Relaxed structures from a DFT study of the etch step (*Si)2(*SiH)SiCl + Cl(g) → Si-Cl-Si, with the radical bridging the two atoms whose bond has parted (Cl• breaking the Si-Si dimer bond) on Si(100)-(2×1), with one H on each dimer atom

They can include metastable forms and reference structures, such as a clean host or a free molecule. Learned potentials proposed many of the starting structures, and made any amorphous part.

A slab (ClH23Si56), relaxed in r2SCAN+rVV10 with the first 32 atoms held:
80
Lattice="10.8715 0 0 0 10.8715 0 0 0 27.5" pbc="T T F"
H 0.806 0.806 6.005
H 6.239 0.804 6
H 1.912 1.912 6.005
H 7.35 1.914 6
H 3.524 3.524 6.005
H 8.957 3.522 6
H 4.63 4.63 6.005
H 10.068 4.632 6
H 0.804 6.239 6
H 6.242 6.242 6.005
H 7.348 7.348 6.005
H 1.914 7.35 6
H 3.522 8.957 6
H 8.959 8.959 6.005
H 4.632 10.068 6
H 10.066 10.066 6.005
Si 0 0 6.928
Si 5.436 0 6.928
Si 2.718 2.718 6.928
Si 8.154 2.718 6.928
Si 0 5.436 6.928
Si 5.436 5.436 6.928
Si 2.718 8.154 6.928
Si 8.154 8.154 6.928
Si 4.077 1.359 8.287
Si 9.513 1.359 8.287
Si 1.359 4.077 8.287
Si 6.795 4.077 8.287
Si 4.077 6.795 8.287
Si 9.513 6.795 8.287
Si 1.359 9.513 8.287
Si 6.795 9.513 8.287
Si 8.131 0.023 9.644
Si 5.461 2.693 9.643
Si 10.848 2.742 9.644
Si 8.176 5.413 9.643
Si 2.694 5.459 9.643
Si 0.022 8.131 9.643
Si 5.412 8.177 9.644
Si 2.741 10.85 9.643
Si 1.358 1.359 10.918
Si 4.078 4.076 10.914
Si 6.794 6.795 10.918
Si 9.513 9.513 10.919
Si 6.796 1.358 11.086
Si 9.51 4.077 11.083
Si 1.358 6.795 11.083
Si 4.077 9.515 11.083
Si 0.001 0 12.235
Si 2.723 2.716 12.232
Si 5.437 5.43 12.232
Si 8.154 8.153 12.235
Si 8.157 2.716 12.487
Si 10.866 5.439 12.482
Si 2.714 8.159 12.482
Si 5.437 10.869 12.487
Si 9.592 1.281 13.728
Si 4.002 1.432 13.727
Si 1.425 3.996 13.715
Si 6.722 4.152 13.727
Si 4.157 6.728 13.715
Si 9.435 6.872 13.729
Si 6.872 9.433 13.728
Si 1.281 9.59 13.73
Si 2.212 0.507 14.949
Si 0.509 2.21 14.95
Si 4.933 3.22 14.943
Si 3.228 4.926 14.907
Si 7.646 5.942 14.949
Si 5.943 7.644 14.95
Si 8.662 10.363 14.946
Si 10.366 8.659 14.95
H 2.592 0.129 16.342
H 0.131 2.596 16.34
H 8.024 5.562 16.342
H 5.556 8.022 16.34
H 10.743 8.282 16.344
H 8.283 10.743 16.339
H 5.282 2.871 16.351
Cl 2.682 5.471 16.844

A slab (Cl2H23Si56), relaxed in r2SCAN+rVV10 with the first 32 atoms held:
81
Lattice="10.8715 0 0 0 10.8715 0 0 0 27.5" pbc="T T F"
H 0.806 0.806 6.005
H 6.239 0.804 6
H 1.912 1.912 6.005
H 7.35 1.914 6
H 3.524 3.524 6.005
H 8.957 3.522 6
H 4.63 4.63 6.005
H 10.068 4.632 6
H 0.804 6.239 6
H 6.242 6.242 6.005
H 7.348 7.348 6.005
H 1.914 7.35 6
H 3.522 8.957 6
H 8.959 8.959 6.005
H 4.632 10.068 6
H 10.066 10.066 6.005
Si 0 0 6.928
Si 5.436 0 6.928
Si 2.718 2.718 6.928
Si 8.154 2.718 6.928
Si 0 5.436 6.928
Si 5.436 5.436 6.928
Si 2.718 8.154 6.928
Si 8.154 8.154 6.928
Si 4.077 1.359 8.287
Si 9.513 1.359 8.287
Si 1.359 4.077 8.287
Si 6.795 4.077 8.287
Si 4.077 6.795 8.287
Si 9.513 6.795 8.287
Si 1.359 9.513 8.287
Si 6.795 9.513 8.287
Si 8.133 0.029 9.639
Si 5.464 2.694 9.644
Si 10.832 2.75 9.648
Si 2.7 5.462 9.638
Si 0.027 8.132 9.643
Si 5.421 8.16 9.647
Si 2.742 10.85 9.642
Si 8.169 5.412 9.65
Si 1.352 1.36 10.906
Si 4.09 4.089 10.908
Si 6.787 6.774 10.947
Si 9.516 9.522 10.908
Si 6.799 1.359 11.087
Si 9.483 4.073 11.104
Si 1.369 6.796 11.078
Si 4.076 9.503 11.068
Si 0.002 0.007 12.234
Si 2.733 2.73 12.205
Si 8.159 8.164 12.219
Si 5.427 5.408 12.288
Si 8.124 2.709 12.538
Si 0.003 5.436 12.467
Si 2.726 8.162 12.486
Si 5.446 10.856 12.469
Si 3.985 1.407 13.631
Si 9.598 1.279 13.74
Si 1.43 3.986 13.692
Si 4.157 6.741 13.748
Si 9.458 6.888 13.686
Si 6.879 9.432 13.725
Si 1.292 9.6 13.72
Si 6.672 4.126 13.828
Si 2.245 0.531 14.935
Si 0.525 2.211 14.949
Si 7.7 5.969 14.939
Si 10.374 8.661 14.95
Si 3.113 5.009 14.961
Si 5.971 7.649 14.969
Si 8.669 10.357 14.951
Si 5.008 3.637 15.508
H 4.85 2.297 16.122
H 2.645 0.135 16.316
H 0.163 2.612 16.339
H 8.192 5.639 16.302
H 10.748 8.269 16.338
H 8.284 10.733 16.343
H 5.6 8.048 16.355
Cl 2.241 5.74 16.704
Cl 5.638 4.693 17.235

A slab (Cl2H23Si56, net moment 1 μB), relaxed in r2SCAN+rVV10 with the first 32 atoms held:
81
Lattice="10.8715 0 0 0 10.8715 0 0 0 27.5" pbc="T T F"
H 0.806 0.806 6.005
H 6.239 0.804 6
H 1.912 1.912 6.005
H 7.35 1.914 6
H 3.524 3.524 6.005
H 8.957 3.522 6
H 4.63 4.63 6.005
H 10.068 4.632 6
H 0.804 6.239 6
H 6.242 6.242 6.005
H 7.348 7.348 6.005
H 1.914 7.35 6
H 3.522 8.957 6
H 8.959 8.959 6.005
H 4.632 10.068 6
H 10.066 10.066 6.005
Si 0 0 6.928
Si 5.436 0 6.928
Si 2.718 2.718 6.928
Si 8.154 2.718 6.928
Si 0 5.436 6.928
Si 5.436 5.436 6.928
Si 2.718 8.154 6.928
Si 8.154 8.154 6.928
Si 4.077 1.359 8.287
Si 9.513 1.359 8.287
Si 1.359 4.077 8.287
Si 6.795 4.077 8.287
Si 4.077 6.795 8.287
Si 9.513 6.795 8.287
Si 1.359 9.513 8.287
Si 6.795 9.513 8.287
Si 8.133 0.03 9.64
Si 5.464 2.695 9.643
Si 2.7 5.462 9.64
Si 0.026 8.131 9.642
Si 5.42 8.158 9.642
Si 2.74 10.853 9.64
Si 10.833 2.747 9.65
Si 8.171 5.412 9.65
Si 1.355 1.365 10.912
Si 4.096 4.092 10.911
Si 6.791 6.779 10.942
Si 9.518 9.524 10.908
Si 6.801 1.365 11.088
Si 9.486 4.073 11.107
Si 1.365 6.794 11.079
Si 4.075 9.498 11.057
Si 0.001 0.009 12.235
Si 2.734 2.74 12.208
Si 8.164 8.163 12.217
Si 5.431 5.419 12.284
Si 5.457 10.835 12.446
Si 8.123 2.716 12.542
Si 0.004 5.435 12.472
Si 2.717 8.168 12.477
Si 3.948 1.338 13.593
Si 9.598 1.284 13.741
Si 1.439 3.991 13.705
Si 4.158 6.76 13.734
Si 9.458 6.89 13.691
Si 6.887 9.433 13.721
Si 1.28 9.591 13.724
Si 6.688 4.157 13.831
Si 2.225 0.504 14.937
Si 7.701 5.983 14.94
Si 10.37 8.657 14.946
Si 8.672 10.361 14.949
Si 0.528 2.21 14.95
Si 3.123 5.04 14.957
Si 5.968 7.659 14.962
Si 5.034 3.689 15.51
H 4.822 2.288 15.954
H 2.654 0.13 16.316
H 0.167 2.604 16.342
H 8.172 5.654 16.311
H 5.592 8.057 16.348
H 10.743 8.268 16.336
H 8.282 10.735 16.341
Cl 2.271 5.77 16.71
Cl 5.647 4.601 17.297

A slab (Cl2H23Si56), relaxed in r2SCAN+rVV10 with the first 32 atoms held:
81
Lattice="10.8715 0 0 0 10.8715 0 0 0 27.5" pbc="T T F"
H 0.806 0.806 6.005
H 6.239 0.804 6
H 1.912 1.912 6.005
H 7.35 1.914 6
H 3.524 3.524 6.005
H 8.957 3.522 6
H 4.63 4.63 6.005
H 10.068 4.632 6
H 0.804 6.239 6
H 6.242 6.242 6.005
H 7.348 7.348 6.005
H 1.914 7.35 6
H 3.522 8.957 6
H 8.959 8.959 6.005
H 4.632 10.068 6
H 10.066 10.066 6.005
Si 0 0 6.928
Si 5.436 0 6.928
Si 2.718 2.718 6.928
Si 8.154 2.718 6.928
Si 0 5.436 6.928
Si 5.436 5.436 6.928
Si 2.718 8.154 6.928
Si 8.154 8.154 6.928
Si 4.077 1.359 8.287
Si 9.513 1.359 8.287
Si 1.359 4.077 8.287
Si 6.795 4.077 8.287
Si 4.077 6.795 8.287
Si 9.513 6.795 8.287
Si 1.359 9.513 8.287
Si 6.795 9.513 8.287
Si 8.124 0.038 9.649
Si 10.842 2.739 9.639
Si 8.174 5.41 9.645
Si 2.712 5.451 9.645
Si 0.02 8.131 9.644
Si 5.409 8.171 9.64
Si 2.741 10.844 9.642
Si 5.462 2.7 9.65
Si 1.349 1.352 10.904
Si 4.099 4.085 10.942
Si 6.78 6.782 10.916
Si 9.506 9.517 10.911
Si 6.8 1.384 11.105
Si 9.508 4.072 11.083
Si 1.372 6.797 11.067
Si 4.077 9.506 11.08
Si 2.713 2.708 12.208
Si 8.135 8.142 12.216
Si 10.864 10.868 12.233
Si 5.457 5.44 12.293
Si 8.162 2.746 12.537
Si 0.01 5.43 12.458
Si 2.713 8.148 12.487
Si 5.441 10.865 12.472
Si 9.469 6.888 13.631
Si 9.596 1.275 13.74
Si 3.986 1.416 13.683
Si 1.429 3.985 13.7
Si 6.876 9.433 13.715
Si 1.271 9.58 13.719
Si 6.746 4.195 13.83
Si 4.144 6.731 13.755
Si 2.212 0.5 14.943
Si 4.9 3.174 14.943
Si 3.209 4.904 14.932
Si 10.346 8.626 14.938
Si 8.665 10.347 14.947
Si 0.517 2.206 14.952
Si 5.868 7.751 15.007
Si 7.25 5.863 15.5
H 8.595 6.018 16.107
H 2.613 0.121 16.329
H 0.142 2.6 16.34
H 5.198 2.694 16.317
H 10.741 8.228 16.319
H 5.369 8.285 16.306
H 8.276 10.714 16.34
Cl 2.544 5.427 16.829
Cl 6.211 5.219 17.236

A slab (Cl2H23Si56, net moment 1 μB), relaxed in r2SCAN+rVV10 with the first 32 atoms held:
81
Lattice="10.8715 0 0 0 10.8715 0 0 0 27.5" pbc="T T F"
H 0.806 0.806 6.005
H 6.239 0.804 6
H 1.912 1.912 6.005
H 7.35 1.914 6
H 3.524 3.524 6.005
H 8.957 3.522 6
H 4.63 4.63 6.005
H 10.068 4.632 6
H 0.804 6.239 6
H 6.242 6.242 6.005
H 7.348 7.348 6.005
H 1.914 7.35 6
H 3.522 8.957 6
H 8.959 8.959 6.005
H 4.632 10.068 6
H 10.066 10.066 6.005
Si 0 0 6.928
Si 5.436 0 6.928
Si 2.718 2.718 6.928
Si 8.154 2.718 6.928
Si 0 5.436 6.928
Si 5.436 5.436 6.928
Si 2.718 8.154 6.928
Si 8.154 8.154 6.928
Si 4.077 1.359 8.287
Si 9.513 1.359 8.287
Si 1.359 4.077 8.287
Si 6.795 4.077 8.287
Si 4.077 6.795 8.287
Si 9.513 6.795 8.287
Si 1.359 9.513 8.287
Si 6.795 9.513 8.287
Si 8.125 0.037 9.65
Si 10.841 2.74 9.64
Si 8.173 5.41 9.643
Si 2.714 5.451 9.64
Si 0.019 8.133 9.641
Si 5.41 8.172 9.641
Si 2.741 10.846 9.641
Si 5.462 2.698 9.65
Si 1.347 1.352 10.905
Si 4.094 4.081 10.938
Si 6.777 6.777 10.918
Si 9.503 9.514 10.915
Si 6.8 1.382 11.109
Si 9.503 4.071 11.084
Si 1.377 6.798 11.056
Si 4.079 9.509 11.079
Si 2.713 2.705 12.209
Si 8.125 8.143 12.217
Si 10.862 10.87 12.233
Si 5.447 5.436 12.288
Si 0.031 5.419 12.437
Si 8.157 2.747 12.541
Si 2.708 8.156 12.477
Si 5.442 10.863 12.478
Si 9.536 6.927 13.593
Si 9.591 1.275 13.74
Si 3.984 1.414 13.689
Si 1.427 3.979 13.701
Si 4.127 6.731 13.74
Si 6.872 9.424 13.726
Si 1.281 9.592 13.721
Si 6.716 4.179 13.831
Si 2.216 0.503 14.941
Si 4.888 3.172 14.941
Si 3.203 4.907 14.924
Si 10.372 8.647 14.939
Si 8.666 10.344 14.948
Si 0.513 2.203 14.951
Si 5.84 7.74 15.003
Si 7.196 5.832 15.504
H 8.606 6.041 15.92
H 2.613 0.124 16.328
H 0.142 2.6 16.34
H 5.187 2.72 16.325
H 10.745 8.218 16.317
H 5.344 8.266 16.307
H 8.283 10.708 16.344
Cl 2.57 5.437 16.831
Cl 6.319 5.201 17.304

A slab (Cl2H23Si56), relaxed in r2SCAN+rVV10 with the first 32 atoms held:
81
Lattice="10.8715 0 0 0 10.8715 0 0 0 27.5" pbc="T T F"
H 0.806 0.806 6.005
H 6.239 0.804 6
H 1.912 1.912 6.005
H 7.35 1.914 6
H 3.524 3.524 6.005
H 8.957 3.522 6
H 4.63 4.63 6.005
H 10.068 4.632 6
H 0.804 6.239 6
H 6.242 6.242 6.005
H 7.348 7.348 6.005
H 1.914 7.35 6
H 3.522 8.957 6
H 8.959 8.959 6.005
H 4.632 10.068 6
H 10.066 10.066 6.005
Si 0 0 6.928
Si 5.436 0 6.928
Si 2.718 2.718 6.928
Si 8.154 2.718 6.928
Si 0 5.436 6.928
Si 5.436 5.436 6.928
Si 2.718 8.154 6.928
Si 8.154 8.154 6.928
Si 4.077 1.359 8.287
Si 9.513 1.359 8.287
Si 1.359 4.077 8.287
Si 6.795 4.077 8.287
Si 4.077 6.795 8.287
Si 9.513 6.795 8.287
Si 1.359 9.513 8.287
Si 6.795 9.513 8.287
Si 8.134 0.02 9.641
Si 5.463 2.69 9.639
Si 10.863 2.737 9.637
Si 8.163 5.419 9.635
Si 2.691 5.463 9.64
Si 0.022 8.132 9.642
Si 5.417 8.162 9.637
Si 2.734 10.862 9.635
Si 1.373 1.371 10.938
Si 4.077 4.077 10.901
Si 6.782 6.781 10.938
Si 9.513 9.512 10.922
Si 9.517 4.084 11.043
Si 4.069 9.508 11.043
Si 6.798 1.356 11.079
Si 1.358 6.795 11.084
Si 0.007 0.003 12.223
Si 2.746 2.736 12.237
Si 5.418 5.407 12.238
Si 8.151 8.146 12.223
Si 8.188 2.716 12.436
Si 5.437 10.837 12.436
Si 10.843 5.45 12.457
Si 2.703 8.182 12.457
Si 9.594 1.285 13.706
Si 3.98 1.359 13.681
Si 1.362 3.965 13.683
Si 6.795 4.173 13.682
Si 4.188 6.791 13.683
Si 9.431 6.886 13.73
Si 6.868 9.431 13.705
Si 1.268 9.594 13.73
Si 2.766 5.387 14.842
Si 2.199 0.496 14.948
Si 0.498 2.187 14.948
Si 5.442 2.711 14.869
Si 7.657 5.955 14.948
Si 5.967 7.656 14.948
Si 10.331 8.694 14.931
Si 8.638 10.387 14.905
H 6.116 2.036 16.012
Cl 4.127 4.026 16.155
H 2.616 0.114 16.33
H 0.114 2.611 16.327
H 8.038 5.539 16.33
H 5.543 8.04 16.326
H 10.656 8.368 16.347
H 8.25 10.776 16.294
Cl 1.847 6.304 16.442

A slab (Cl2H23Si56), relaxed in r2SCAN+rVV10 with the first 32 atoms held:
81
Lattice="10.8715 0 0 0 10.8715 0 0 0 25" pbc="T T F"
H 0.806 0.806 6.005
H 6.239 0.804 6
H 1.912 1.912 6.005
H 7.35 1.914 6
H 3.524 3.524 6.005
H 8.957 3.522 6
H 4.63 4.63 6.005
H 10.068 4.632 6
H 0.804 6.239 6
H 6.242 6.242 6.005
H 7.348 7.348 6.005
H 1.914 7.35 6
H 3.522 8.957 6
H 8.959 8.959 6.005
H 4.632 10.068 6
H 10.066 10.066 6.005
Si 0 0 6.928
Si 5.436 0 6.928
Si 2.718 2.718 6.928
Si 8.154 2.718 6.928
Si 0 5.436 6.928
Si 5.436 5.436 6.928
Si 2.718 8.154 6.928
Si 8.154 8.154 6.928
Si 4.077 1.359 8.287
Si 9.513 1.359 8.287
Si 1.359 4.077 8.287
Si 6.795 4.077 8.287
Si 4.077 6.795 8.287
Si 9.513 6.795 8.287
Si 1.359 9.513 8.287
Si 6.795 9.513 8.287
Si 8.133 0.029 9.639
Si 5.464 2.694 9.644
Si 10.832 2.75 9.648
Si 8.169 5.412 9.65
Si 2.7 5.462 9.638
Si 0.027 8.132 9.643
Si 5.421 8.16 9.647
Si 2.742 10.85 9.642
Si 1.352 1.36 10.907
Si 4.09 4.089 10.908
Si 6.787 6.775 10.947
Si 9.516 9.522 10.908
Si 6.8 1.359 11.087
Si 9.483 4.073 11.104
Si 1.368 6.796 11.078
Si 4.076 9.503 11.068
Si 0.003 0.007 12.234
Si 2.734 2.73 12.205
Si 8.159 8.164 12.218
Si 5.427 5.408 12.287
Si 8.124 2.709 12.538
Si 0.002 5.436 12.466
Si 2.726 8.161 12.486
Si 5.446 10.857 12.469
Si 3.985 1.407 13.631
Si 9.598 1.279 13.741
Si 1.429 3.985 13.692
Si 4.157 6.741 13.748
Si 9.458 6.888 13.685
Si 6.88 9.432 13.725
Si 1.292 9.6 13.72
Si 6.671 4.126 13.828
Si 2.245 0.532 14.936
Si 0.524 2.212 14.949
Si 7.7 5.969 14.94
Si 10.374 8.661 14.95
Si 3.111 5.009 14.96
Si 5.971 7.649 14.969
Si 8.669 10.357 14.951
Si 5.006 3.637 15.508
H 4.847 2.298 16.124
H 2.644 0.136 16.318
H 0.162 2.613 16.338
H 8.193 5.64 16.302
H 10.747 8.269 16.338
H 8.284 10.733 16.343
H 5.6 8.049 16.355
Cl 2.239 5.74 16.703
Cl 5.635 4.698 17.233

A slab (Cl2H23Si56, net moment 1 μB), relaxed in r2SCAN+rVV10 with the first 32 atoms held:
81
Lattice="10.8715 0 0 0 10.8715 0 0 0 25" pbc="T T F"
H 0.806 0.806 6.005
H 6.239 0.804 6
H 1.912 1.912 6.005
H 7.35 1.914 6
H 3.524 3.524 6.005
H 8.957 3.522 6
H 4.63 4.63 6.005
H 10.068 4.632 6
H 0.804 6.239 6
H 6.242 6.242 6.005
H 7.348 7.348 6.005
H 1.914 7.35 6
H 3.522 8.957 6
H 8.959 8.959 6.005
H 4.632 10.068 6
H 10.066 10.066 6.005
Si 0 0 6.928
Si 5.436 0 6.928
Si 2.718 2.718 6.928
Si 8.154 2.718 6.928
Si 0 5.436 6.928
Si 5.436 5.436 6.928
Si 2.718 8.154 6.928
Si 8.154 8.154 6.928
Si 4.077 1.359 8.287
Si 9.513 1.359 8.287
Si 1.359 4.077 8.287
Si 6.795 4.077 8.287
Si 4.077 6.795 8.287
Si 9.513 6.795 8.287
Si 1.359 9.513 8.287
Si 6.795 9.513 8.287
Si 8.133 0.03 9.64
Si 5.464 2.695 9.643
Si 2.7 5.462 9.64
Si 0.026 8.131 9.642
Si 5.42 8.158 9.642
Si 2.74 10.853 9.64
Si 10.833 2.747 9.65
Si 8.171 5.412 9.65
Si 1.355 1.365 10.912
Si 4.096 4.092 10.911
Si 6.791 6.779 10.942
Si 9.518 9.524 10.908
Si 6.801 1.365 11.088
Si 9.486 4.073 11.107
Si 1.365 6.793 11.079
Si 4.075 9.498 11.057
Si 0.001 0.009 12.235
Si 2.734 2.74 12.208
Si 8.164 8.163 12.217
Si 5.431 5.419 12.284
Si 5.457 10.835 12.446
Si 8.123 2.716 12.542
Si 0.004 5.435 12.472
Si 2.717 8.168 12.477
Si 3.948 1.338 13.593
Si 9.598 1.284 13.741
Si 1.439 3.991 13.705
Si 4.158 6.76 13.734
Si 9.458 6.89 13.691
Si 6.887 9.433 13.721
Si 1.28 9.591 13.724
Si 6.688 4.157 13.831
Si 2.225 0.504 14.937
Si 7.701 5.983 14.94
Si 10.37 8.657 14.946
Si 8.672 10.361 14.949
Si 0.528 2.21 14.95
Si 3.123 5.04 14.957
Si 5.968 7.659 14.962
Si 5.034 3.689 15.51
H 4.822 2.287 15.954
H 2.654 0.13 16.316
H 0.167 2.604 16.342
H 8.172 5.654 16.311
H 5.592 8.057 16.348
H 10.743 8.268 16.336
H 8.282 10.735 16.341
Cl 2.271 5.77 16.71
Cl 5.647 4.601 17.297

A slab (Cl2H23Si56), relaxed in r2SCAN+rVV10 with the first 32 atoms held:
81
Lattice="10.8715 0 0 0 10.8715 0 0 0 25" pbc="T T F"
H 0.806 0.806 6.005
H 6.239 0.804 6
H 1.912 1.912 6.005
H 7.35 1.914 6
H 3.524 3.524 6.005
H 8.957 3.522 6
H 4.63 4.63 6.005
H 10.068 4.632 6
H 0.804 6.239 6
H 6.242 6.242 6.005
H 7.348 7.348 6.005
H 1.914 7.35 6
H 3.522 8.957 6
H 8.959 8.959 6.005
H 4.632 10.068 6
H 10.066 10.066 6.005
Si 0 0 6.928
Si 5.436 0 6.928
Si 2.718 2.718 6.928
Si 8.154 2.718 6.928
Si 0 5.436 6.928
Si 5.436 5.436 6.928
Si 2.718 8.154 6.928
Si 8.154 8.154 6.928
Si 4.077 1.359 8.287
Si 9.513 1.359 8.287
Si 1.359 4.077 8.287
Si 6.795 4.077 8.287
Si 4.077 6.795 8.287
Si 9.513 6.795 8.287
Si 1.359 9.513 8.287
Si 6.795 9.513 8.287
Si 8.116 0.031 9.648
Si 10.854 2.744 9.64
Si 2.703 5.442 9.645
Si 8.181 5.413 9.642
Si 0.023 8.133 9.644
Si 5.414 8.183 9.638
Si 2.744 10.851 9.645
Si 5.454 2.692 9.65
Si 1.372 1.373 10.915
Si 4.069 4.055 10.942
Si 6.801 6.804 10.904
Si 9.508 9.518 10.91
Si 6.77 1.354 11.105
Si 9.519 4.076 11.079
Si 1.355 6.781 11.066
Si 4.082 9.517 11.082
Si 0.01 0.02 12.216
Si 5.445 5.441 12.209
Si 8.157 8.161 12.232
Si 2.713 2.696 12.292
Si 8.159 2.713 12.471
Si 0.005 5.44 12.488
Si 2.725 8.143 12.459
Si 5.408 10.862 12.536
Si 1.262 9.555 13.629
Si 9.59 1.278 13.714
Si 6.737 4.167 13.683
Si 4.168 6.724 13.702
Si 9.446 6.882 13.718
Si 6.877 9.429 13.739
Si 3.959 1.407 13.827
Si 1.422 4.008 13.755
Si 4.979 3.253 14.943
Si 3.248 4.943 14.932
Si 7.654 5.942 14.943
Si 10.397 8.68 14.939
Si 8.676 10.361 14.947
Si 0.402 2.282 15.006
Si 5.948 7.636 14.953
Si 2.292 0.9 15.496
H 2.142 10.423 16.097
H 10.743 2.779 16.307
H 5.457 2.954 16.318
H 8.033 5.541 16.329
H 5.554 8.012 16.34
H 10.796 8.286 16.32
H 8.31 10.75 16.34
Cl 2.723 5.605 16.829
Cl 2.935 1.932 17.237

A slab (Cl2H23Si56, net moment 1 μB), relaxed in r2SCAN+rVV10 with the first 32 atoms held:
81
Lattice="10.8715 0 0 0 10.8715 0 0 0 25" pbc="T T F"
H 0.806 0.806 6.005
H 6.239 0.804 6
H 1.912 1.912 6.005
H 7.35 1.914 6
H 3.524 3.524 6.005
H 8.957 3.522 6
H 4.63 4.63 6.005
H 10.068 4.632 6
H 0.804 6.239 6
H 6.242 6.242 6.005
H 7.348 7.348 6.005
H 1.914 7.35 6
H 3.522 8.957 6
H 8.959 8.959 6.005
H 4.632 10.068 6
H 10.066 10.066 6.005
Si 0 0 6.928
Si 5.436 0 6.928
Si 2.718 2.718 6.928
Si 8.154 2.718 6.928
Si 0 5.436 6.928
Si 5.436 5.436 6.928
Si 2.718 8.154 6.928
Si 8.154 8.154 6.928
Si 4.077 1.359 8.287
Si 9.513 1.359 8.287
Si 1.359 4.077 8.287
Si 6.795 4.077 8.287
Si 4.077 6.795 8.287
Si 9.513 6.795 8.287
Si 1.359 9.513 8.287
Si 6.795 9.513 8.287
Si 8.117 0.028 9.65
Si 10.854 2.744 9.641
Si 2.702 5.44 9.64
Si 8.18 5.413 9.641
Si 0.021 8.135 9.641
Si 5.414 8.185 9.64
Si 2.744 10.852 9.644
Si 5.456 2.692 9.65
Si 1.377 1.377 10.918
Si 4.072 4.06 10.938
Si 6.802 6.807 10.905
Si 9.511 9.522 10.915
Si 6.772 1.354 11.108
Si 9.517 4.074 11.08
Si 1.356 6.777 11.056
Si 4.082 9.522 11.084
Si 0.01 0.028 12.217
Si 5.448 5.441 12.209
Si 8.155 8.163 12.234
Si 2.718 2.707 12.289
Si 2.734 8.123 12.437
Si 8.162 2.712 12.477
Si 10.869 5.446 12.478
Si 5.407 10.869 12.541
Si 1.227 9.491 13.594
Si 9.601 1.281 13.726
Si 1.423 4.026 13.741
Si 6.739 4.17 13.688
Si 4.174 6.727 13.701
Si 9.433 6.873 13.722
Si 6.878 9.434 13.741
Si 3.975 1.438 13.831
Si 4.983 3.266 14.941
Si 3.248 4.951 14.924
Si 7.651 5.938 14.941
Si 10.378 8.654 14.939
Si 8.68 10.36 14.949
Si 0.413 2.312 15.004
Si 5.951 7.641 14.952
Si 2.322 0.957 15.503
H 2.119 10.42 15.927
H 10.758 2.808 16.308
H 5.437 2.966 16.324
H 8.03 5.54 16.328
H 5.554 8.012 16.34
H 10.806 8.281 16.318
H 8.316 10.743 16.344
Cl 2.718 5.586 16.831
Cl 2.951 1.842 17.301

A slab (Cl2H23Si56), relaxed in r2SCAN+rVV10 with the first 32 atoms held:
81
Lattice="10.8715 0 0 0 10.8715 0 0 0 25" pbc="T T F"
H 0.806 0.806 6.005
H 6.239 0.804 6
H 1.912 1.912 6.005
H 7.35 1.914 6
H 3.524 3.524 6.005
H 8.957 3.522 6
H 4.63 4.63 6.005
H 10.068 4.632 6
H 0.804 6.239 6
H 6.242 6.242 6.005
H 7.348 7.348 6.005
H 1.914 7.35 6
H 3.522 8.957 6
H 8.959 8.959 6.005
H 4.632 10.068 6
H 10.066 10.066 6.005
Si 0 0 6.928
Si 5.436 0 6.928
Si 2.718 2.718 6.928
Si 8.154 2.718 6.928
Si 0 5.436 6.928
Si 5.436 5.436 6.928
Si 2.718 8.154 6.928
Si 8.154 8.154 6.928
Si 4.077 1.359 8.287
Si 9.513 1.359 8.287
Si 1.359 4.077 8.287
Si 6.795 4.077 8.287
Si 4.077 6.795 8.287
Si 9.513 6.795 8.287
Si 1.359 9.513 8.287
Si 6.795 9.513 8.287
Si 8.131 0.027 9.646
Si 5.463 2.701 9.638
Si 10.842 2.746 9.648
Si 2.693 5.46 9.645
Si 0.028 8.13 9.639
Si 5.415 8.167 9.649
Si 2.744 10.842 9.643
Si 8.17 5.416 9.651
Si 1.352 1.354 10.906
Si 4.088 4.085 10.91
Si 6.784 6.784 10.942
Si 9.518 9.511 10.906
Si 6.798 1.374 11.081
Si 9.506 4.079 11.096
Si 1.352 6.791 11.085
Si 4.073 9.497 11.084
Si 10.87 0.001 12.229
Si 2.739 2.713 12.204
Si 8.173 8.146 12.223
Si 5.413 5.43 12.278
Si 8.137 2.737 12.517
Si 0.012 5.435 12.509
Si 2.702 8.146 12.502
Si 5.44 10.869 12.458
Si 9.603 1.299 13.716
Si 3.985 1.404 13.692
Si 1.476 3.985 13.684
Si 9.425 6.859 13.743
Si 6.895 9.458 13.676
Si 1.261 9.58 13.73
Si 6.677 4.153 13.793
Si 4.138 6.731 13.767
Si 2.206 0.491 14.937
Si 0.545 2.225 14.942
Si 5.961 7.714 14.939
Si 8.667 10.377 14.941
Si 4.896 3.121 14.991
Si 7.622 5.97 14.985
Si 10.347 8.658 14.96
Si 3.44 5.057 15.331
H 2.613 0.122 16.325
H 0.139 2.598 16.325
H 5.332 2.614 16.322
H 5.609 8.212 16.294
H 8.256 10.757 16.324
Cl 1.654 5.528 16.382
H 8.025 5.622 16.376
H 10.726 8.304 16.357
Cl 4.704 5.528 17.029
